Relaxed structures from a DFT study of these cases:
- bulk polar (Pca21) ZrO2; stress-free
- bulk NiAs-type WN; stress-free
- a shorted capacitor of polar (Pca21) ZrO2 (001) between W-ended WN(0001) electrodes; 8 cation planes thick, NiAs-type WN strained to fit the film, abrupt single-domain model

They can include metastable forms, forms that only their symmetry keeps from distorting, and reference structures, such as a clean host or a free molecule. Many lattices were held, and may come from another functional. Learned potentials proposed many of the starting structures, and made any amorphous part.

A periodic stack of film and electrode (16 N, 32 O, 20 W and 16 Zr atoms), relaxed in r2SCAN+rVV10 with its third lattice vector free:
84
Lattice="0 5.0591 0 -5.2694 0 0 -0.2841 -2.0109 34.9924" pbc="T T T"
Zr -2.882 2.384 0.013
Zr -0.015 4.912 0.014
O -1.759 0.861 0.734
O -1.157 3.465 1.038
O -4.394 1.364 1.052
O -3.788 3.86 1.212
Zr -2.555 -0.01 2.509
Zr -5.167 2.625 2.563
O -0.801 0.975 3.297
O -3.397 1.611 3.362
O -1.515 3.661 3.726
O -4.141 4.02 3.77
Zr -0.218 -0.016 5.083
Zr -2.847 2.674 5.099
O -1.977 0.982 5.818
O -4.623 1.676 5.803
O -1.266 3.663 6.322
O -3.906 4.054 6.338
Zr -2.521 -0.019 7.629
Zr -5.158 2.677 7.629
O -0.743 0.966 8.325
O -3.38 1.691 8.318
O -1.46 3.658 8.882
O -4.096 4.054 8.888
Zr -0.218 -0.023 10.167
Zr -2.853 2.678 10.166
O -2.008 0.951 10.836
O -4.64 1.703 10.837
O -1.286 3.654 11.432
O -3.92 4.059 11.435
Zr -2.516 -0.026 12.7
Zr -5.151 2.681 12.699
O -0.709 0.927 13.328
O -3.346 1.727 13.33
O -1.44 3.641 13.983
O -4.076 4.071 13.985
Zr -0.243 -0.016 15.219
Zr -2.875 2.673 15.218
O -2.038 0.921 15.787
O -4.671 1.733 15.797
O -1.355 3.638 16.579
O -3.989 4.078 16.579
Zr -2.512 -0.06 17.772
Zr -5.144 2.725 17.756
O -1.017 1.181 18.297
O -3.671 1.461 18.309
W -3.718 1.33 20.349
W -1.075 1.28 20.329
W -2.425 3.811 20.416
W -5.04 3.83 20.451
N -2.4 0.401 21.749
N -5.031 0.443 21.767
N -3.721 2.879 21.884
N -1.08 2.872 21.86
W -5.042 -1.166 23.306
W -2.4 -1.157 23.31
W -3.712 1.222 23.315
W -1.085 1.235 23.311
N -5.035 2.222 24.677
N -2.401 2.216 24.688
N -3.722 -0.321 24.857
N -1.086 -0.32 24.857
W -5.032 -1.324 26.233
W -2.394 -1.329 26.247
W -3.724 1.39 26.23
W -1.074 1.385 26.24
N -5.031 0.382 27.629
N -2.396 0.374 27.609
N -3.711 2.914 27.798
N -1.079 2.9 27.796
W -5.043 -1.155 29.136
W -3.698 1.218 29.146
W -2.393 -1.178 29.183
W -1.105 1.224 29.188
N -5.049 2.204 30.596
N -3.695 -0.315 30.685
N -1.104 -0.318 30.746
N -2.384 2.198 30.661
W -5.043 -1.258 32.024
W -3.72 1.288 32.034
W -2.451 -1.228 32.169
W -1.009 1.326 32.164
O -3.892 -1.302 33.775
O -4.847 1.229 33.819
